Relaxed structures: Im-3m Li(110) on Pm-3m NiAl(110)

4 cells of Li(110) on 3 of NiAl(110), with [1-10] along [1-11]; the film is strained by +0.7% and +0.7% in the plane and −0.5% along its normal. The learned potential PET-MAD placed the film on the substrate, for up to three pairs of terminations. DFT then relaxed up to 6 Å on each side of the interface, with the rest of the substrate held and the rest of the film rigid, and the same atoms of each slab alone.

The interface (Al18Li20Ni18), relaxed in r2SCAN+rVV10:
56
Lattice="2.8572 4.0408 0 -5.7145 4.0408 0 0 0 35.84" pbc="T T F"
Al -4.286 4.044 6.873
Al -1.429 4.044 6.873
Al 1.428 4.044 6.873
Ni -2.857 2.023 7.011
Ni 0 2.023 7.011
Ni -2.857 6.063 7.011
Al -1.429 2.02 8.934
Al 1.428 2.02 8.934
Al -1.429 6.061 8.934
Ni -2.858 4.04 8.988
Ni -0.001 4.04 8.988
Ni 2.856 4.04 8.988
Ni -2.857 2.02 10.957
Ni 0 2.02 10.957
Al -4.286 4.041 10.965
Al -1.429 4.041 10.965
Al 1.428 4.041 10.965
Ni -2.857 6.061 10.957
Ni -0.001 0.003 12.992
Al -1.428 2.024 12.993
Al 1.43 2.023 12.988
Ni -2.854 4.041 13.001
Ni -0.001 4.044 13.004
Al -1.43 6.063 12.992
Ni -2.859 2.028 15.008
Ni 0.01 2.031 15.007
Al -4.278 4.048 15.013
Al -1.425 4.049 15.037
Al 1.416 4.048 15.019
Ni -2.864 6.067 15.008
Ni -0.002 0.018 16.916
Al -1.402 2.031 17.038
Ni -2.863 4.014 16.986
Ni 0.006 4.079 17.018
Al -4.275 6.067 17.089
Al -1.457 6.074 17.055
Li -2.783 4.8 19.331
Li -2.807 7.96 19.297
Li 0.001 3.017 19.35
Li 0.033 5.896 19.375
Li -4.21 5.964 21.835
Li -1.363 3.94 21.915
Li 1.51 4.968 21.884
Li -1.365 6.955 21.88
Li 0.087 2.946 24.436
Li -2.77 4.966 24.436
Li 0.087 5.977 24.436
Li -2.77 7.997 24.436
Li -1.344 3.955 26.844
Li 1.513 4.965 26.844
Li -4.202 5.975 26.844
Li -1.344 6.985 26.844
Li 0.083 2.952 29.199
Li -2.775 4.972 29.199
Li 0.083 5.983 29.199
Li -2.775 8.003 29.199

The strained slab of Im-3m Li(110) alone (Li20), relaxed in r2SCAN+rVV10:
20
Lattice="2.8572 4.0408 0 -5.7145 4.0408 0 0 0 23.04" pbc="T T F"
Li 0.101 2.95 6.761
Li -2.756 4.97 6.761
Li 0.101 5.98 6.761
Li -2.756 8.001 6.761
Li -1.324 3.954 9.114
Li 1.534 4.965 9.114
Li -4.181 5.975 9.114
Li -1.324 6.985 9.114
Li 0.106 2.943 11.517
Li -2.751 4.963 11.517
Li 0.106 5.973 11.517
Li -2.751 7.994 11.517
Li -1.325 3.952 13.925
Li 1.532 4.962 13.925
Li -4.182 5.972 13.925
Li -1.325 6.982 13.925
Li 0.102 2.949 16.279
Li -2.755 4.969 16.279
Li 0.102 5.979 16.279
Li -2.755 8 16.279
